Relaxed structures: P63/mmc Ti2AlC(0001) on P63/mmc Ru(10-10)

8 cells of Ti2AlC(0001) on 6 of Ru(10-10), with [1-100] along [1-210]; the film is strained by +4.9% and +2.1% in the plane and −1.7% along its normal. The learned potential PET-MAD placed the film on the substrate, for up to three pairs of terminations. DFT then relaxed up to 6 Å on each side of the interface, with the rest of the substrate held and the rest of the film rigid, and the same atoms of each slab alone.

The interface (16 Al, 16 C, 60 Ru and 32 Ti atoms), relaxed in r2SCAN+rVV10:
124
Lattice="5.3983 0 0 0 12.8008 0 0 0 38.4" pbc="T T F"
Ru 0.001 3.196 7.669
Ru 2.7 3.196 7.669
Ru 0.001 7.463 7.669
Ru 2.7 7.463 7.669
Ru 0.001 11.73 7.669
Ru 2.7 11.73 7.669
Ru 1.352 1.063 8.331
Ru 4.051 1.063 8.331
Ru 1.352 5.33 8.331
Ru 4.051 5.33 8.331
Ru 1.352 9.597 8.331
Ru 4.051 9.597 8.331
Ru 1.349 3.199 9.854
Ru 4.048 3.199 9.854
Ru 1.349 7.466 9.854
Ru 4.048 7.466 9.854
Ru 1.349 11.732 9.854
Ru 4.048 11.732 9.854
Ru 0 1.065 10.624
Ru 2.699 1.065 10.624
Ru 0 5.331 10.624
Ru 2.699 5.331 10.624
Ru 0 9.598 10.624
Ru 2.699 9.598 10.624
Ru 2.698 3.2 12.208
Ru 5.397 3.2 12.208
Ru 2.698 7.466 12.208
Ru 5.397 7.466 12.208
Ru 2.698 11.733 12.208
Ru 5.397 11.733 12.208
Ru 1.348 1.067 12.991
Ru 4.047 1.064 12.991
Ru 1.347 5.332 12.982
Ru 4.049 5.333 12.982
Ru 1.349 9.6 12.985
Ru 4.046 9.601 12.985
Ru 1.351 3.194 14.568
Ru 4.046 3.193 14.563
Ru 1.348 7.467 14.56
Ru 4.046 7.468 14.559
Ru 1.348 11.738 14.565
Ru 4.05 11.737 14.571
Ru 0.002 1.057 15.299
Ru 2.7 1.07 15.299
Ru 2.706 5.319 15.292
Ru 5.394 5.326 15.265
Ru 0.006 9.616 15.292
Ru 2.695 9.607 15.273
Ru 5.391 3.208 16.825
Ru 5.391 7.464 16.833
Ru 2.692 11.725 16.83
Ru 2.699 3.213 16.935
Ru 2.692 7.465 16.85
Ru 0.002 11.722 16.949
Ru 1.341 1.079 17.626
Ru 4.035 1.06 17.625
Ru 1.309 5.344 17.583
Ru 4.073 5.35 17.594
Ru 1.365 9.576 17.604
Ru 4.014 9.586 17.597
Ti 0.064 3.501 19.513
Ti 2.759 11.544 19.511
Ti 0.071 6.699 19.574
Ti 2.763 8.372 19.599
Ti 0.028 0.338 19.665
Ti 2.733 1.895 19.656
Ti 2.697 5.11 19.667
Ti 0.005 9.944 19.673
C 1.855 0.316 20.818
C 4.554 1.932 20.817
C 1.838 3.509 20.784
C 4.559 5.119 20.771
C 1.852 6.738 20.785
C 4.553 8.316 20.795
C 1.858 9.935 20.788
C 4.534 11.537 20.791
Ti 3.645 0.314 21.909
Ti 0.948 1.933 21.906
Ti 3.661 3.526 21.878
Ti 0.936 5.115 21.885
Ti 3.659 6.724 21.876
Ti 0.959 8.325 21.884
Ti 3.638 9.94 21.895
Ti 0.962 11.526 21.885
Al 0.069 0.325 24.136
Al 2.768 1.925 24.136
Al 0.069 3.525 24.136
Al 2.768 5.125 24.136
Al 0.069 6.726 24.136
Al 2.768 8.326 24.136
Al 0.069 9.926 24.136
Al 2.768 11.526 24.136
Ti 3.658 0.324 26.349
Ti 0.959 1.924 26.349
Ti 3.658 3.524 26.349
Ti 0.959 5.124 26.349
Ti 3.658 6.724 26.349
Ti 0.959 8.324 26.349
Ti 3.658 9.924 26.349
Ti 0.959 11.524 26.349
C 1.859 0.324 27.474
C 4.558 1.925 27.474
C 1.859 3.525 27.474
C 4.558 5.125 27.474
C 1.859 6.725 27.474
C 4.558 8.325 27.474
C 1.859 9.925 27.474
C 4.558 11.525 27.474
Ti 0.058 0.324 28.607
Ti 2.757 1.924 28.607
Ti 0.058 3.524 28.607
Ti 2.757 5.124 28.607
Ti 0.058 6.724 28.607
Ti 2.757 8.324 28.607
Ti 0.058 9.925 28.607
Ti 2.757 11.525 28.607
Al 3.652 0.326 30.797
Al 0.953 1.926 30.797
Al 3.652 3.526 30.797
Al 0.953 5.126 30.797
Al 3.652 6.726 30.797
Al 0.953 8.326 30.797
Al 3.652 9.926 30.797
Al 0.953 11.526 30.797

The strained slab of P63/mmc Ti2AlC(0001) alone (16 Al, 16 C and 32 Ti atoms), relaxed in r2SCAN+rVV10:
64
Lattice="5.3983 0 0 0 12.8008 0 0 0 25.6" pbc="T T F"
Ti 0.024 0.324 7.238
Ti 2.723 1.924 7.238
Ti 0.024 3.524 7.238
Ti 2.723 5.125 7.238
Ti 0.024 6.725 7.238
Ti 2.723 8.325 7.238
Ti 0.024 9.925 7.238
Ti 2.723 11.525 7.238
C 1.827 0.324 8.281
C 4.526 1.924 8.281
C 1.827 3.524 8.281
C 4.526 5.125 8.281
C 1.827 6.725 8.281
C 4.526 8.325 8.281
C 1.827 9.925 8.281
C 4.526 11.525 8.281
Ti 3.627 0.324 9.451
Ti 0.928 1.924 9.451
Ti 3.627 3.525 9.451
Ti 0.928 5.125 9.451
Ti 3.627 6.725 9.451
Ti 0.928 8.325 9.451
Ti 3.627 9.925 9.451
Ti 0.928 11.525 9.451
Al 0.043 0.326 11.676
Al 2.742 1.926 11.676
Al 0.043 3.526 11.676
Al 2.742 5.126 11.676
Al 0.043 6.726 11.676
Al 2.742 8.326 11.676
Al 0.043 9.926 11.676
Al 2.742 11.526 11.676
Ti 3.632 0.324 13.889
Ti 0.933 1.924 13.889
Ti 3.632 3.524 13.889
Ti 0.933 5.124 13.889
Ti 3.632 6.724 13.889
Ti 0.933 8.325 13.889
Ti 3.632 9.925 13.889
Ti 0.933 11.525 13.889
C 1.833 0.325 15.014
C 4.532 1.925 15.014
C 1.833 3.525 15.014
C 4.532 5.125 15.014
C 1.833 6.725 15.014
C 4.532 8.325 15.014
C 1.833 9.925 15.014
C 4.532 11.525 15.014
Ti 0.033 0.324 16.147
Ti 2.732 1.924 16.147
Ti 0.033 3.525 16.147
Ti 2.732 5.125 16.147
Ti 0.033 6.725 16.147
Ti 2.732 8.325 16.147
Ti 0.033 9.925 16.147
Ti 2.732 11.525 16.147
Al 3.627 0.326 18.337
Al 0.928 1.926 18.337
Al 3.627 3.526 18.337
Al 0.928 5.126 18.337
Al 3.627 6.726 18.337
Al 0.928 8.326 18.337
Al 3.627 9.926 18.337
Al 0.928 11.526 18.337

The interface (16 Al, 16 C, 60 Ru and 32 Ti atoms), relaxed in r2SCAN+rVV10:
124
Lattice="5.3983 0 0 0 12.8008 0 0 0 35.84" pbc="T T F"
Ru 0.001 3.196 6.525
Ru 2.7 3.196 6.525
Ru 0.001 7.463 6.525
Ru 2.7 7.463 6.525
Ru 0.001 11.73 6.525
Ru 2.7 11.73 6.525
Ru 1.352 1.063 7.186
Ru 4.051 1.063 7.186
Ru 1.352 5.33 7.186
Ru 4.051 5.33 7.186
Ru 1.352 9.597 7.186
Ru 4.051 9.597 7.186
Ru 1.349 3.199 8.71
Ru 4.048 3.199 8.71
Ru 1.349 7.466 8.71
Ru 4.048 7.466 8.71
Ru 1.349 11.732 8.71
Ru 4.048 11.732 8.71
Ru 0 1.065 9.48
Ru 2.699 1.065 9.48
Ru 0 5.331 9.48
Ru 2.699 5.331 9.48
Ru 0 9.598 9.48
Ru 2.699 9.598 9.48
Ru 2.698 3.2 11.064
Ru 5.397 3.2 11.064
Ru 2.698 7.466 11.064
Ru 5.397 7.466 11.064
Ru 2.698 11.733 11.064
Ru 5.397 11.733 11.064
Ru 1.349 1.065 11.834
Ru 4.048 1.067 11.833
Ru 1.348 5.329 11.834
Ru 4.048 5.328 11.835
Ru 1.349 9.604 11.835
Ru 4.047 9.604 11.834
Ru 1.337 3.195 13.411
Ru 4.059 3.194 13.425
Ru 1.349 7.465 13.393
Ru 4.048 7.468 13.393
Ru 1.36 11.739 13.425
Ru 4.036 11.738 13.411
Ru 2.695 1.06 14.189
Ru 5.394 1.071 14.188
Ru 2.697 5.331 14.155
Ru 5.396 5.319 14.19
Ru 2.697 9.614 14.191
Ru 5.396 9.602 14.156
Ru 2.673 3.212 15.638
Ru 2.694 7.481 15.629
Ru 5.393 7.452 15.629
Ru 5.372 11.721 15.637
Ru 0.015 3.224 15.759
Ru 2.714 11.709 15.762
Ru 1.343 1.016 16.469
Ru 4.043 1.117 16.469
Ru 1.37 5.406 16.488
Ru 4.023 5.351 16.506
Ru 4.069 9.526 16.49
Ru 1.323 9.582 16.507
Al 2.713 3.46 18.113
Al 2.754 6.974 18.145
Al 0.055 7.962 18.146
Al 0.013 11.488 18.111
Al 2.79 0.157 18.36
Al 0.091 1.99 18.356
Al 0.067 4.79 18.433
Al 2.765 10.162 18.429
Ti 0.963 0.26 20.517
Ti 3.662 1.886 20.517
Ti 3.657 5.074 20.48
Ti 0.973 6.663 20.502
Ti 3.672 8.283 20.5
Ti 0.957 9.873 20.478
Ti 0.981 3.449 20.567
Ti 3.68 11.497 20.566
C 4.56 3.478 21.648
C 1.873 5.077 21.625
C 4.566 6.673 21.611
C 1.867 8.274 21.61
C 4.572 9.869 21.623
C 1.861 11.467 21.647
C 4.572 0.288 21.651
C 1.873 1.857 21.651
Ti 0.062 5.083 22.749
Ti 2.772 6.676 22.737
Ti 0.073 8.271 22.737
Ti 2.761 9.863 22.748
Ti 2.766 0.275 22.767
Ti 0.067 1.87 22.767
Ti 2.773 3.48 22.76
Ti 0.074 11.466 22.76
Al 0.953 0.273 25.004
Al 3.652 1.873 25.004
Al 0.953 3.473 25.004
Al 3.652 5.073 25.004
Al 0.953 6.673 25.004
Al 3.652 8.273 25.004
Al 0.953 9.873 25.004
Al 3.652 11.473 25.004
Ti 2.763 0.272 27.218
Ti 0.063 1.872 27.218
Ti 2.763 3.472 27.218
Ti 0.063 5.072 27.218
Ti 2.763 6.672 27.218
Ti 0.063 8.272 27.218
Ti 2.763 9.872 27.218
Ti 0.063 11.473 27.218
C 4.563 0.273 28.362
C 1.863 1.873 28.362
C 4.563 3.473 28.362
C 1.863 5.073 28.362
C 4.563 6.673 28.362
C 1.863 8.273 28.362
C 4.563 9.873 28.362
C 1.863 11.473 28.362
Ti 0.966 0.272 29.417
Ti 3.666 1.872 29.417
Ti 0.966 3.472 29.417
Ti 3.666 5.072 29.417
Ti 0.966 6.672 29.417
Ti 3.666 8.272 29.417
Ti 0.966 9.872 29.417
Ti 3.666 11.472 29.417

The strained slab of P63/mmc Ti2AlC(0001) alone (16 Al, 16 C and 32 Ti atoms), relaxed in r2SCAN+rVV10:
64
Lattice="5.3983 0 0 0 12.8008 0 0 0 25.6" pbc="T T F"
Al 2.794 0.271 7.245
Al 0.094 1.872 7.245
Al 2.794 3.472 7.245
Al 0.094 5.072 7.245
Al 2.794 6.672 7.245
Al 0.094 8.272 7.245
Al 2.794 9.873 7.245
Al 0.095 11.472 7.245
Ti 0.979 0.271 9.423
Ti 3.678 1.871 9.423
Ti 0.979 3.472 9.423
Ti 3.678 5.072 9.423
Ti 0.979 6.672 9.423
Ti 3.678 8.272 9.423
Ti 0.979 9.872 9.423
Ti 3.678 11.472 9.423
C 4.579 0.271 10.565
C 1.88 1.872 10.565
C 4.579 3.472 10.565
C 1.88 5.072 10.565
C 4.579 6.672 10.565
C 1.88 8.272 10.565
C 4.579 9.872 10.565
C 1.88 11.472 10.565
Ti 2.78 0.271 11.671
Ti 0.08 1.871 11.671
Ti 2.78 3.472 11.671
Ti 0.08 5.072 11.671
Ti 2.78 6.672 11.671
Ti 0.08 8.272 11.671
Ti 2.78 9.872 11.671
Ti 0.08 11.472 11.671
Al 0.965 0.271 13.925
Al 3.664 1.871 13.925
Al 0.965 3.471 13.925
Al 3.664 5.071 13.925
Al 0.965 6.671 13.925
Al 3.664 8.272 13.925
Al 0.965 9.872 13.925
Al 3.664 11.472 13.925
Ti 2.775 0.27 16.14
Ti 0.075 1.87 16.14
Ti 2.775 3.47 16.14
Ti 0.075 5.071 16.14
Ti 2.775 6.671 16.14
Ti 0.075 8.271 16.14
Ti 2.775 9.871 16.14
Ti 0.075 11.471 16.14
C 4.575 0.271 17.284
C 1.876 1.871 17.284
C 4.575 3.471 17.284
C 1.876 5.071 17.284
C 4.575 6.671 17.284
C 1.876 8.271 17.284
C 4.575 9.871 17.284
C 1.876 11.472 17.284
Ti 0.979 0.27 18.338
Ti 3.678 1.87 18.338
Ti 0.979 3.47 18.338
Ti 3.678 5.07 18.338
Ti 0.979 6.67 18.338
Ti 3.678 8.271 18.338
Ti 0.979 9.871 18.338
Ti 3.678 11.471 18.338
